Relaxed surfaces of K3WGaN4 (Pnna)

Miller indices refer to the conventional cell with roughly a = 6.7 Å, b = 10.4 Å, c = 10.9 Å. A slab's termination, or an adsorbate's site, needn't be the most stable one. Unless it was free, the lattice is the bulk crystal's, which may come from another functional.

A (101) slab (8 Ga, 24 K, 32 N and 8 W atoms), relaxed in r2SCAN:
72
Lattice="10.126 0 0 0 12.2003 0 0 0 25.6798" pbc="T T F"
K 10.02 0.951 8.23
K 3.371 1.751 8.173
K 5.169 7.051 8.23
K 1.692 7.851 8.173
N 4.045 4.335 8.611
N 1.018 10.435 8.611
N 8.729 3.447 8.793
N 6.46 9.547 8.793
K 6.683 0.766 8.925
K 8.506 6.866 8.925
N 0.89 5.579 9.562
N 4.173 11.679 9.562
Ga 2.496 4.506 9.781
Ga 2.567 10.606 9.781
N 1.409 2.718 9.931
W 10.105 3.924 9.938
N 3.654 8.819 9.931
W 5.084 10.024 9.938
W 5.039 4.346 10.225
N 6.455 5.562 10.209
W 0.024 10.446 10.225
N 8.734 11.662 10.209
Ga 7.568 3.816 10.402
Ga 7.621 9.916 10.402
N 5.962 2.729 10.678
N 9.227 8.829 10.678
N 3.667 4.758 11.432
N 1.396 10.858 11.432
K 3.426 1.401 11.463
K 1.637 7.502 11.463
N 9.141 3.97 11.588
N 6.048 10.07 11.588
K 0.037 1.166 12.046
K 5.026 7.266 12.046
K 6.684 0.488 12.375
K 8.505 6.588 12.375
K 1.621 4.454 13.305
K 3.442 10.554 13.305
K 5.099 3.775 13.634
K 10.089 9.875 13.634
N 4.078 0.971 14.092
N 0.985 7.071 14.092
N 8.73 0.184 14.248
K 8.489 3.54 14.216
N 6.459 6.284 14.248
K 6.7 9.64 14.216
N 0.899 2.212 15.001
N 4.164 8.312 15.001
Ga 2.505 1.126 15.278
Ga 2.558 7.226 15.278
W 10.102 0.596 15.455
N 3.671 5.48 15.471
W 5.087 6.696 15.455
N 1.392 11.58 15.471
W 5.042 1.018 15.742
N 6.472 2.223 15.749
W 0.021 7.118 15.742
N 8.717 8.323 15.749
Ga 7.559 0.435 15.898
Ga 7.63 6.535 15.898
N 9.236 5.462 16.117
N 5.953 11.562 16.117
K 1.62 4.176 16.755
K 3.443 10.276 16.755
N 3.666 1.495 16.887
N 1.397 7.595 16.887
N 9.108 0.606 17.069
N 6.081 6.707 17.069
K 4.957 3.991 17.45
K 0.106 10.091 17.45
K 8.434 3.191 17.507
K 6.755 9.291 17.507

A (001) slab (4 Ga, 12 K, 16 N and 4 W atoms), relaxed in r2SCAN:
36
Lattice="6.3833 0 0 0 10.126 0 0 0 24.3547" pbc="T T F"
K 3.973 1.513 7.913
K 5.602 8.613 7.913
K 4.787 5.063 8.229
N 2.411 3.672 8.411
N 0.78 6.454 8.411
N 0.257 0.949 8.791
N 2.935 9.177 8.791
W 1.596 5.063 9.349
Ga 1.144 2.528 9.516
Ga 2.048 7.598 9.516
W 1.596 0 9.783
N 0.281 4.088 10.335
N 2.911 6.038 10.335
N 2.326 1.389 10.782
N 0.866 8.737 10.782
K 4.787 0 11.144
K 4.115 3.418 11.408
K 5.46 6.708 11.408
K 0.923 3.418 12.947
K 2.269 6.708 12.947
K 1.596 0 13.21
N 5.518 1.389 13.573
N 4.057 8.737 13.573
N 3.472 4.088 14.02
N 6.102 6.038 14.02
W 4.787 0 14.571
Ga 4.335 2.528 14.838
Ga 5.24 7.598 14.838
W 4.787 5.063 15.006
N 3.449 0.949 15.563
N 6.126 9.177 15.563
N 5.603 3.672 15.944
N 3.972 6.454 15.944
K 1.596 5.063 16.126
K 0.781 1.513 16.441
K 2.41 8.613 16.441

A (121) slab (12 Ga, 36 K, 48 N and 12 W atoms), relaxed in r2SCAN:
108
Lattice="12.2003 0 0 5.5208 14.8628 0 0 0 27.2077" pbc="T T F"
Ga 4.416 3.326 7.462
Ga 10.217 4.452 7.895
K 10.069 9.063 8.02
N 12.648 9.992 8.005
N 4.124 1.542 8.313
K 6.717 5.694 8.333
K 7.158 1.337 8.426
K 4.139 9.048 8.451
N 8.62 3.716 8.959
K 9.162 13.657 8.954
N 11.442 3.319 9.074
N 8.437 10.936 9.088
K 13.711 4.73 9.301
N 4.53 4.156 9.432
N 6.79 8.206 9.593
W 12.924 9.921 9.807
N 5.557 11.097 9.809
N 9.618 0.841 9.936
K 0.554 0.888 9.867
W 9.886 2.719 9.91
W 4.189 2.407 9.977
W 7.086 10.082 9.996
K 15.528 12.805 10.217
N 14.484 8.9 10.293
N 12.924 11.677 10.375
N 11.589 8.904 10.72
K 10.37 6.105 10.816
N 5.493 1.635 11.087
N 2.63 2.185 11.069
K 7.059 3.98 11.245
Ga 13.237 7.947 11.431
K 10.078 11.227 11.352
Ga 7.062 7.986 11.525
K 12.358 14.127 11.56
N 9.886 3.073 11.777
N 12.99 6.034 11.751
N 7.515 9.937 11.837
N 9.1 13.828 11.787
Ga 9.857 1.114 11.916
K 3.79 5.411 11.954
Ga 3.797 0.983 12.071
K 4.077 9.702 12.132
K 6.534 12.575 12.281
N 11.595 0.167 12.516
K 12.648 3.121 12.536
N 8.254 6.734 12.491
N 5.482 7.488 12.718
N 8.783 0.17 13.249
K 10.249 8.474 13.204
N 15.875 12.23 13.208
K 13.298 11.146 13.322
N 13.596 8.337 13.409
W 6.75 6.481 13.621
W 13.152 6.531 13.587
W 9.506 13.782 13.611
W 15.917 14.093 13.597
N 6.306 4.674 13.799
K 6.604 1.866 13.886
N 4.027 0.782 13.999
K 9.653 4.538 14.004
N 11.119 12.842 13.958
N 2.22 5.523 14.49
N 11.648 6.278 14.717
K 7.254 9.89 14.672
N 8.307 12.844 14.692
K 1.168 0.436 14.926
K 3.625 3.31 15.076
Ga 16.105 12.028 15.137
K 3.912 7.601 15.254
Ga 10.045 11.897 15.292
N 12.387 3.074 15.37
N 10.016 9.939 15.431
N 16.323 14.046 15.421
N 6.912 6.978 15.457
K 13.065 13.747 15.647
Ga 12.84 5.026 15.683
Ga 6.665 5.065 15.777
K 9.824 1.784 15.856
K 12.843 9.032 15.963
N 5.072 10.827 16.138
N 14.409 11.377 16.121
K 9.532 6.906 16.392
N 8.313 4.108 16.488
N 6.978 1.334 16.833
N 5.418 4.112 16.915
K 4.374 0.206 16.991
W 12.816 2.929 17.212
W 15.713 10.604 17.231
W 10.016 10.293 17.298
K 7.148 12.124 17.341
N 10.284 12.17 17.272
N 2.145 1.914 17.399
W 6.978 3.091 17.401
N 13.112 4.806 17.615
N 15.373 8.855 17.776
K 6.191 8.281 17.906
N 11.465 2.075 18.12
N 8.461 9.692 18.134
N 11.283 9.295 18.249
K 16.261 14.217 18.253
K 3.563 3.964 18.756
K 12.744 11.674 18.782
K 13.185 7.318 18.875
N 15.778 11.469 18.895
N 7.255 3.019 19.202
K 9.833 3.949 19.187
Ga 9.686 8.56 19.313
Ga 15.486 9.686 19.746

A (121) slab (20 Ga, 60 K, 80 N and 20 W atoms), relaxed in r2SCAN:
180
Lattice="12.2003 0 0 5.5208 14.8628 0 0 0 34.62" pbc="T T F"
Ga 4.327 3.356 7.45
Ga 10.266 4.45 7.971
K 10.055 9.017 7.985
N 12.63 9.904 7.996
N 3.986 1.594 8.321
K 6.741 5.675 8.319
K 4.136 8.972 8.43
K 7.145 1.395 8.457
K 9.147 13.686 8.887
N 8.652 3.711 8.992
N 8.44 10.94 9.01
N 11.471 3.317 9.171
K 13.711 4.814 9.33
N 4.556 4.189 9.417
N 6.816 8.194 9.534
W 12.927 9.868 9.795
N 5.557 11.068 9.756
K 0.649 0.955 9.894
W 7.103 10.074 9.927
N 9.612 0.826 9.959
W 4.182 2.454 9.977
W 9.895 2.7 9.963
K 15.548 12.83 10.135
N 14.471 8.827 10.285
N 12.973 11.638 10.327
K 10.394 6.135 10.846
N 11.586 8.898 10.754
N 5.528 1.636 11.012
N 2.686 2.284 11.161
K 7.059 3.999 11.241
K 10.099 11.25 11.249
Ga 13.225 7.945 11.483
Ga 7.083 7.978 11.468
K 12.397 14.125 11.517
N 9.111 13.879 11.719
N 9.866 3.026 11.832
N 13.011 6.037 11.847
N 7.553 9.935 11.765
Ga 9.864 1.063 11.946
K 3.767 5.383 11.997
K 4.12 9.758 11.955
Ga 3.884 1.03 12.074
K 6.557 12.604 12.163
N 8.234 6.702 12.444
N 11.601 0.096 12.496
K 12.625 3.193 12.535
N 5.49 7.538 12.666
N 15.869 12.157 13.225
N 8.806 0.107 13.289
K 10.161 8.536 13.258
K 13.304 11.144 13.251
N 13.562 8.389 13.455
W 9.517 13.766 13.531
W 6.72 6.484 13.575
W 15.948 14.02 13.6
W 13.15 6.583 13.674
N 6.203 4.698 13.781
K 6.713 1.919 13.913
N 11.052 12.69 13.868
N 4.149 0.756 13.981
K 9.656 4.588 14
K 7.112 9.946 14.51
N 2.216 5.624 14.639
N 8.245 12.883 14.571
K 1.189 0.507 14.789
N 11.61 6.332 14.766
K 3.885 7.918 14.912
K 3.67 3.32 15.144
Ga 9.91 11.869 15.223
Ga 16.056 11.976 15.167
N 12.39 3.072 15.408
N 6.92 6.986 15.399
N 16.423 13.963 15.41
N 9.692 9.964 15.604
K 12.927 13.759 15.58
Ga 6.641 5.077 15.742
Ga 12.756 5.053 15.71
K 9.893 1.7 15.926
K 12.633 9.071 16.032
N 4.949 10.68 16.129
N 14.357 11.443 16.219
N 8.311 4.045 16.347
K 9.462 7.071 16.455
K 4.362 0.263 16.892
K 6.85 12.499 16.95
N 6.938 1.289 16.978
N 5.513 4.208 17.077
W 12.837 2.966 17.217
W 15.589 10.447 17.199
N 10.289 12.322 17.176
W 7.065 3.147 17.403
N 15.134 8.653 17.444
W 9.834 10.529 17.421
N 2.188 1.905 17.543
N 12.964 4.824 17.643
K 3.339 5.85 17.728
K 6.372 8.477 17.67
K 15.961 13.904 18.165
N 11.591 2.068 18.273
N 11.065 9.533 18.401
N 8.273 10.296 18.491
K 12.79 11.905 18.588
K 10.009 4.413 18.694
Ga 1.061 1.036 18.878
Ga 7.146 1.06 18.91
K 12.496 7.217 19.04
N 15.731 11.012 19.016
N 7.512 3.04 19.212
N 9 7.013 19.21
N 6.303 13.989 19.221
Ga 15.513 9.107 19.397
K 4.031 2.793 19.476
Ga 9.367 9 19.453
K 9.338 13.057 19.708
K 6.513 5.605 19.831
N 13.812 14.644 19.854
N 5.486 0.488 19.981
N 4.978 8.093 20.049
K 6.11 11.029 20.11
K 10.246 1.524 20.62
N 3.552 5.357 20.639
K 13.189 4.194 20.707
N 1.499 1.415 20.839
N 14.371 8.286 20.752
W 12.273 14.393 20.946
W 9.475 6.956 21.02
W 6.502 14.492 21.045
W 3.706 7.21 21.089
N 11.861 12.587 21.165
N 11.096 6.006 21.331
N 9.554 8.818 21.395
K 12.119 9.831 21.369
K 15.262 12.44 21.362
N 7.733 13.437 21.954
K 7.277 2.92 22.085
N 8.301 6.016 22.124
N 17.189 14.273 22.176
Ga 3.818 5.083 22.547
K 6.666 8.372 22.457
K 3.935 0.73 22.623
Ga 10.038 5.049 22.674
K 9.102 11.218 22.665
N 6.891 0.076 22.773
N 10.036 3.087 22.788
N 4.112 7.097 22.901
N 5.669 11.041 22.855
K 13.025 6.85 23.103
Ga 12.198 13.031 23.137
Ga 6.14 12.997 23.152
K 12.843 2.114 23.379
K 15.324 9.726 23.371
N 5.016 3.829 23.459
N 2.174 4.477 23.608
K 15.029 14.841 23.774
N 13.837 12.077 23.866
N 12.449 9.338 24.293
N 10.951 12.149 24.335
K 9.875 8.145 24.485
W 3.519 3.659 24.643
W 10.007 3.413 24.657
K 7.053 5.158 24.726
N 10.291 5.287 24.661
W 6.12 10.902 24.693
W 12.496 11.107 24.825
N 7.665 9.908 24.864
N 6.406 12.782 25.086
N 3.146 1.924 25.203
K 6.191 1.299 25.29
N 8.431 2.796 25.449
N 11.25 2.402 25.628
N 4.783 10.035 25.61
K 4.075 7.289 25.733
K 12.757 4.717 26.163
K 9.087 12.004 26.19
K 0.961 0.438 26.301
N 3.715 4.519 26.299
Ga 9.636 1.663 26.649
N 12.793 11.072 26.624
K 15.368 11.958 26.635
Ga 3.374 2.757 27.17

A (011) slab (8 Ga, 24 K, 32 N and 8 W atoms), relaxed in r2SCAN:
72
Lattice="6.3833 0 0 0 14.5133 0 0 0 30.1473" pbc="T T F"
K 0.964 9.96 7.824
Ga 1.507 14.11 7.836
N 2.754 1.144 7.913
K 5.169 2.289 8.032
N 3.295 8.671 8.167
K 1.86 6.33 9.215
K 4.578 13.33 9.195
W 1.859 1.693 9.464
N 0.95 3.367 9.549
N 0.609 0.287 9.565
N 5.642 7.575 9.61
W 4.43 8.966 9.576
N 5.387 10.641 9.67
N 3.036 1.901 10.929
K 5.31 5.135 10.867
K 1.081 12.403 10.957
N 3.395 9.137 11.176
Ga 1.975 3.505 11.286
Ga 4.431 10.772 11.43
K 5.567 1.382 11.805
N 2.691 5.251 11.79
K 0.812 8.659 11.888
N 3.691 12.533 11.896
N 0.794 3.395 12.974
N 5.66 10.733 13.042
K 2.365 0.426 13.127
K 4.014 7.51 13.201
W 1.505 5.092 13.272
N 0.162 6.43 13.384
W 4.91 12.422 13.353
N 6.22 13.791 13.445
K 4.762 4 14.36
K 1.667 11.296 14.397
N 2.333 5.314 14.935
Ga 1.079 6.923 15.04
N 4.105 12.608 15.024
N 2.279 8.587 15.123
Ga 5.305 14.272 15.107
N 4.05 1.368 15.212
K 1.622 2.682 15.787
K 4.716 9.899 15.751
N 0.164 7.404 16.703
N 6.222 0.251 16.764
W 1.474 8.773 16.794
W 4.879 1.589 16.876
K 2.37 13.684 16.946
K 4.019 6.255 17.02
N 0.723 10.461 17.105
N 5.59 3.286 17.173
K 0.816 5.299 18.342
N 2.692 8.662 18.251
K 5.571 12.535 18.259
N 3.692 1.43 18.357
Ga 1.953 10.423 18.717
Ga 4.409 3.177 18.862
N 2.988 12.058 18.971
N 3.347 4.781 19.218
K 5.303 8.791 19.19
K 1.073 1.546 19.28
N 0.996 10.554 20.478
N 0.741 13.62 20.537
N 5.434 3.314 20.598
N 5.775 6.395 20.582
W 1.954 12.229 20.571
W 4.524 4.988 20.684
K 4.523 0.352 20.932
K 1.805 7.865 20.952
N 3.088 12.524 21.98
K 1.215 4.392 22.116
N 3.63 5.538 22.234
Ga 4.876 7.085 22.311
K 5.419 11.235 22.323

A (121) slab (12 Ga, 36 K, 48 N and 12 W atoms), relaxed in r2SCAN with the first 46 atoms held:
108
Lattice="12.2003 0 0 5.5208 14.8628 0 0 0 26.7244" pbc="T T F"
Ga 9.9 11.928 11.244
Ga 16 11.928 11.244
K 3.659 3.274 11.34
N 6.887 6.973 11.397
N 12.334 3.083 11.486
N 16.429 13.91 11.532
N 9.675 10.02 11.621
K 12.904 13.72 11.678
Ga 6.663 5.065 11.774
Ga 12.763 5.065 11.774
K 9.874 1.651 12.054
K 12.635 9.083 12.054
N 4.918 10.624 12.183
N 14.337 11.417 12.326
N 8.325 4.023 12.361
K 9.455 7.109 12.442
K 4.347 0.234 12.96
N 6.915 1.286 13.021
K 6.803 12.489 13
N 5.544 4.223 13.142
N 10.329 12.357 13.201
W 12.814 2.972 13.284
W 15.574 10.404 13.284
W 7.088 3.141 13.441
W 9.849 10.572 13.441
N 15.094 8.619 13.524
N 2.158 1.89 13.583
N 12.988 4.827 13.704
K 6.419 8.487 13.724
K 3.355 5.879 13.764
K 15.968 13.866 14.282
N 11.577 2.09 14.363
N 11.086 9.558 14.398
N 8.304 10.352 14.542
K 10.028 4.462 14.67
K 12.788 11.893 14.67
Ga 1.039 1.047 14.951
Ga 7.139 1.047 14.951
K 12.519 7.256 15.046
N 15.748 10.955 15.103
N 7.568 3.029 15.238
N 8.994 7.065 15.192
N 6.335 14.002 15.327
K 4.043 2.839 15.384
Ga 9.423 9.047 15.48
Ga 15.523 9.047 15.48
K 6.518 13.238 7.709
N 8.99 14.156 7.806
K 3.878 5.12 8.11
N 13.234 5.621 8.101
Ga 3.567 1.232 8.195
Ga 9.866 1.338 8.348
K 15.718 9.541 8.25
K 13.106 12.653 8.354
K 12.726 2.951 8.491
N 11.559 0.262 8.731
N 8.351 6.868 8.776
N 5.421 7.525 8.754
K 10.481 8.516 9.249
N 15.862 12.142 9.281
N 13.642 8.286 9.421
N 8.812 0.05 9.473
W 6.729 6.509 9.562
W 9.491 13.849 9.576
W 13.242 6.519 9.7
W 15.958 14.001 9.723
K 9.715 4.644 9.768
N 6.273 4.668 9.8
K 6.708 1.902 9.882
N 11.037 12.783 9.933
N 4.105 0.77 10.146
K 7.081 9.961 10.496
N 8.216 12.903 10.588
N 2.288 5.618 10.813
N 11.646 6.327 10.795
K 1.151 0.449 10.988
K 3.946 7.849 11.073
K 6.551 5.664 15.737
K 9.277 13.127 15.651
N 5.413 0.495 15.911
N 13.777 14.649 15.929
N 5.006 8.073 16.136
K 6.141 11.014 16.229
N 3.596 5.343 16.578
K 13.194 4.211 16.843
N 14.386 8.193 16.791
N 1.429 1.445 16.924
K 10.187 1.469 16.957
W 9.465 6.975 17.002
W 12.18 14.457 17.025
W 3.732 7.127 17.149
W 6.494 14.466 17.162
N 11.091 6.062 17.252
N 11.781 12.69 17.303
N 9.561 8.834 17.443
K 14.942 12.46 17.475
N 17.072 14.108 17.948
N 8.343 5.851 17.994
N 7.802 13.45 17.97
K 7.176 3.162 18.234
Ga 10.036 4.774 18.376
K 12.317 8.323 18.37
Ga 4.134 4.881 18.529
K 9.705 11.435 18.474
N 6.668 0.492 18.624
K 3.823 0.993 18.614
N 4.233 6.819 18.918
K 6.705 7.738 19.015

A (010) slab (8 Ga, 24 K, 32 N and 8 W atoms), relaxed in r2SCAN with the first 38 atoms held:
72
Lattice="6.3833 0 0 0 10.3972 0 0 0 35.8119" pbc="T T F"
Ga 4.332 2.599 12.843
Ga 1.14 7.798 12.843
K 0.938 4.397 13.746
K 4.129 6 13.746
N 5.511 1.372 13.983
N 2.319 9.025 13.983
N 3.478 3.388 14.418
N 0.286 7.01 14.418
K 1.596 1.07 15.374
W 4.787 2.379 15.374
W 1.596 8.018 15.374
K 4.787 9.327 15.374
N 6.097 3.388 16.331
N 2.906 7.01 16.331
N 4.064 1.372 16.766
N 0.873 9.025 16.766
K 2.254 4.397 17.003
K 5.445 6 17.003
Ga 5.243 2.599 17.906
Ga 2.052 7.798 17.906
K 2.254 0.801 18.809
K 5.445 9.596 18.809
N 4.064 3.826 19.046
N 0.873 6.571 19.046
N 6.097 1.811 19.481
N 2.906 8.586 19.481
W 4.787 2.819 20.437
K 1.596 4.129 20.437
K 4.787 6.268 20.437
W 1.596 7.578 20.437
N 3.478 1.811 21.394
N 0.286 8.586 21.394
N 5.511 3.826 21.829
N 2.319 6.571 21.829
K 0.938 0.801 22.066
K 4.129 9.596 22.066
Ga 4.332 2.599 22.969
Ga 1.14 7.798 22.969
Ga 2.06 7.88 7.665
K 2.239 1.063 8.635
K 5.355 9.384 8.604
N 0.781 6.874 8.852
N 3.866 3.577 9.005
N 2.797 8.806 9.407
N 6.002 1.586 9.45
K 1.369 4.305 9.806
K 4.668 6.129 9.925
W 4.741 2.641 10.302
W 1.539 7.747 10.309
N 0.228 8.661 11.34
N 3.454 1.682 11.354
N 5.502 3.758 11.649
N 2.306 6.642 11.636
K 4.116 9.533 11.934
K 0.946 0.799 11.967
K 4.138 5.998 23.845
K 0.924 4.334 23.878
N 5.498 1.443 24.176
N 2.311 8.956 24.163
N 3.419 3.463 24.472
N 0.262 6.881 24.458
W 4.73 2.549 25.503
W 1.55 7.839 25.509
K 1.476 0.93 25.887
K 4.561 9.504 26.006
N 5.988 3.608 26.405
N 2.811 6.784 26.362
N 0.674 8.776 26.807
N 3.972 1.676 26.96
K 2.163 4.186 27.207
K 5.431 6.262 27.177
Ga 5.252 2.681 28.147

A (011) slab (8 Ga, 24 K, 32 N and 8 W atoms), relaxed in r2SCAN with the first 28 atoms held:
72
Lattice="6.3833 0 0 0 14.5133 0 0 0 29.4896" pbc="T T F"
K 1.596 2.574 12.153
K 4.787 9.831 12.153
N 6.097 0.247 13.086
W 4.787 1.636 13.067
N 0.286 7.503 13.086
W 1.596 8.893 13.067
K 4.129 6.311 13.309
K 2.254 13.568 13.309
N 5.511 3.329 13.361
N 0.873 10.585 13.361
K 0.938 5.163 14.427
K 5.445 12.42 14.427
N 3.478 1.581 14.455
N 2.906 8.838 14.455
Ga 4.332 3.245 15.034
Ga 2.052 10.501 15.034
K 0.938 1.326 15.642
N 3.478 4.909 15.613
K 5.445 8.583 15.642
N 2.906 12.165 15.613
N 5.511 3.161 16.707
N 0.873 10.418 16.707
K 4.129 0.178 16.76
K 2.254 7.435 16.76
W 4.787 4.853 17.001
N 6.097 6.243 16.983
W 1.596 12.11 17.001
N 0.286 13.499 16.983
Ga 2.326 3.249 7.964
Ga 4.057 10.505 7.964
K 5.544 1.465 8.294
K 0.839 8.721 8.294
N 2.845 5.095 8.487
N 3.538 12.351 8.487
K 2.29 0.126 9.369
N 0.849 3.303 9.443
K 4.094 7.383 9.369
N 5.534 10.56 9.443
W 1.486 5.031 9.753
N 0.231 6.486 9.759
W 4.897 12.288 9.753
N 6.153 13.742 9.759
K 4.72 4.081 10.577
K 1.664 11.337 10.577
N 4.046 1.366 11.378
Ga 1.125 6.968 11.412
N 2.337 8.623 11.378
Ga 5.259 14.225 11.412
N 2.236 5.268 11.47
N 4.147 12.524 11.47
K 1.599 3.946 17.909
K 4.784 11.203 17.909
N 2.253 1.239 18.583
Ga 5.251 6.809 18.64
N 4.13 8.495 18.583
Ga 1.133 14.066 18.64
N 4.063 5.126 18.708
N 2.32 12.382 18.708
K 4.729 2.292 19.439
K 1.654 9.549 19.439
N 0.238 0.024 20.292
W 1.531 1.478 20.336
N 6.145 7.281 20.292
W 4.853 8.735 20.336
N 0.868 3.186 20.552
N 5.515 10.443 20.552
K 2.18 6.172 20.657
K 4.203 13.429 20.657
K 5.363 4.926 21.418
K 1.02 12.183 21.418
N 2.937 1.212 21.467
N 3.446 8.469 21.467

A (131) slab (16 Ga, 48 K, 64 N and 16 W atoms), relaxed in r2SCAN with the first 65 atoms held:
144
Lattice="12.2003 0 0 2.181 19.2059 0 0 0 29.0626" pbc="T T F"
K 12.794 5.394 12.016
N 8.237 15.423 12.001
W 6.713 8.789 12.206
W 13.189 8.984 12.327
N 11.665 2.35 12.531
K 7.108 12.379 12.517
N 4.228 16.514 12.678
K 3.195 19.169 12.688
N 6.234 7.084 12.785
Ga 3.8 14.514 12.779
Ga 9.9 14.514 12.779
K 12.904 16.355 12.858
K 9.759 6.993 13.008
N 8.884 2.697 13.259
K 3.928 10.518 13.279
N 11.644 8.981 13.45
N 2.225 8.175 13.462
N 9.675 12.714 13.516
W 3.953 1.497 13.64
K 6.694 4.442 13.551
N 4.127 3.398 13.694
N 12.435 18.998 13.707
W 10.428 1.693 13.761
N 6.887 9.681 13.885
N 2.137 14.221 13.939
K 9.868 17.954 13.85
N 4.918 13.415 13.951
N 5.498 0.493 14.142
K 12.635 11.878 14.122
K 6.803 15.403 14.393
K 3.659 6.04 14.543
Ga 6.663 7.882 14.622
Ga 12.763 7.882 14.622
N 10.329 15.312 14.615
K 1.167 3.226 14.713
N 12.334 5.882 14.723
N 2.716 0.839 14.869
K 9.455 10.016 14.884
W 3.374 13.411 15.074
W 9.849 13.607 15.195
N 8.325 6.973 15.4
K 3.768 17.002 15.385
N 10.908 1.93 15.546
K 9.874 4.586 15.556
Ga 6.56 19.136 15.647
Ga 12.66 19.136 15.647
K 7.383 1.772 15.726
N 2.894 11.706 15.654
K 6.419 11.615 15.876
N 5.544 7.319 16.127
K 12.788 15.14 16.147
N 11.086 12.797 16.33
N 8.304 13.603 16.318
K 3.355 9.064 16.419
N 6.335 17.337 16.384
W 12.814 6.119 16.508
N 6.915 4.414 16.575
W 7.088 6.315 16.629
N 12.988 8.02 16.562
K 4.347 3.37 16.718
N 3.548 14.304 16.753
N 13.779 18.037 16.819
N 10.998 18.843 16.807
N 2.158 5.115 17.01
K 9.295 16.5 16.99
K 6.5 4.335 6.979
N 4.214 2.904 8.086
N 8.766 4.968 8.285
N 11.672 4.581 8.602
K 1.634 6.193 8.555
N 4.67 5.78 8.706
N 9.011 15.787 9.021
K 3.916 0.36 9.103
K 6.531 14.925 9.074
W 4.247 4.162 9.434
W 10.045 4.221 9.364
K 10.322 7.537 9.53
Ga 1.157 9.792 9.791
Ga 7.077 9.89 9.793
N 5.068 17.04 9.791
K 0.798 2.42 9.934
N 9.805 2.412 9.937
K 3.91 11.638 10.021
K 12.194 18.814 10.249
K 7.123 5.972 10.257
N 2.68 4.276 10.579
N 2.224 17.211 10.58
N 5.526 3.632 10.724
N 12.942 8.06 10.686
K 13.209 13.601 10.71
N 3.661 14.328 10.831
W 9.516 16.075 10.751
W 3.784 16.28 10.855
N 9.616 17.91 10.899
N 10.049 5.082 11.092
K 3.814 7.315 11.054
N 8.249 8.855 11.099
N 5.506 9.686 11.088
K 7.145 1.52 11.328
N 11.071 15.096 11.356
N 1.436 10.68 11.637
K 10.255 10.733 11.595
Ga 10.007 3.244 11.755
Ga 3.823 3.27 11.792
N 3.481 1.243 11.853
K 6.743 17.787 11.937
N 4.776 0.714 17.495
K 12.425 10.51 17.489
Ga 3.313 12.517 17.486
Ga 9.43 12.579 17.529
K 1.35 0.684 17.636
N 11.596 5.317 17.674
N 9.096 10.6 17.765
K 6.163 14.425 17.902
W 12.252 18.066 17.966
W 6.521 18.173 18.065
Ga 0.972 4.207 18.33
N 5.003 11.736 18.324
N 7.536 6.491 18.431
K 10.094 7.623 18.39
K 10.411 2.482 18.49
Ga 7.464 4.486 18.545
K 3.997 6.546 18.594
N 11.845 16.399 18.707
K 6.628 9.133 18.847
K 2.918 16.3 18.831
N 2.121 11.875 18.888
N 4.991 17.934 19.11
K 7.175 0.563 19.197
N 7.775 17.334 19.172
N 3.601 9.153 19.348
N 9.635 12.956 19.432
K 12.257 13.6 19.365
W 3.711 10.984 19.498
N 12.431 19.091 19.519
W 9.512 11.028 19.577
N 11.087 10.203 20.039
K 9.387 15.52 20.405
Ga 6.179 16.989 20.443
Ga 12.073 17.466 20.578
N 8.221 10.403 20.706
K 1.257 9.836 21.215
N 3.96 11.149 21.309
K 6.429 11.981 21.755

A (010) slab (8 Ga, 24 K, 32 N and 8 W atoms), relaxed in r2SCAN with the first 36 atoms held:
72
Lattice="6.3833 0 0 0 10.3972 0 0 0 34.9086" pbc="T T F"
Ga 4.332 2.599 12.843
Ga 1.14 7.798 12.843
K 0.938 4.397 13.746
K 4.129 6 13.746
N 5.511 1.372 13.983
N 2.319 9.025 13.983
N 3.478 3.388 14.418
N 0.286 7.01 14.418
K 1.596 1.07 15.374
W 4.787 2.379 15.374
W 1.596 8.018 15.374
K 4.787 9.327 15.374
N 6.097 3.388 16.331
N 2.906 7.01 16.331
N 4.064 1.372 16.766
N 0.873 9.025 16.766
K 2.254 4.397 17.003
K 5.445 6 17.003
Ga 5.243 2.599 17.906
Ga 2.052 7.798 17.906
K 2.254 0.801 18.809
K 5.445 9.596 18.809
N 4.064 3.826 19.046
N 0.873 6.571 19.046
N 6.097 1.811 19.481
N 2.906 8.586 19.481
W 4.787 2.819 20.437
K 1.596 4.129 20.437
K 4.787 6.268 20.437
W 1.596 7.578 20.437
N 3.478 1.811 21.394
N 0.286 8.586 21.394
N 5.511 3.826 21.829
N 2.319 6.571 21.829
K 0.938 0.801 22.066
K 4.129 9.596 22.066
Ga 5.267 2.581 7.666
Ga 2.075 7.816 7.666
K 2.16 1.028 8.535
K 5.351 9.369 8.535
N 3.995 3.57 8.865
N 0.803 6.827 8.865
N 5.989 1.608 9.394
N 2.797 8.789 9.394
K 1.503 4.274 9.903
K 4.695 6.123 9.903
W 4.737 2.665 10.311
W 1.546 7.732 10.311
N 3.417 1.754 11.334
N 0.226 8.643 11.334
N 5.514 3.754 11.645
N 2.323 6.643 11.645
K 0.918 0.817 11.908
K 4.11 9.58 11.908
Ga 4.33 2.595 22.973
Ga 1.139 7.802 22.973
K 0.952 4.353 23.818
K 4.143 6.044 23.818
N 5.486 1.436 24.171
N 2.294 8.961 24.171
N 3.457 3.529 24.458
N 0.265 6.868 24.458
W 4.736 2.565 25.517
W 1.544 7.832 25.517
K 1.36 0.902 25.955
K 4.552 9.495 25.955
N 6.009 3.615 26.355
N 2.817 6.783 26.355
N 3.843 1.656 26.822
N 0.651 8.741 26.822
K 2.235 4.157 27.089
K 5.427 6.24 27.089
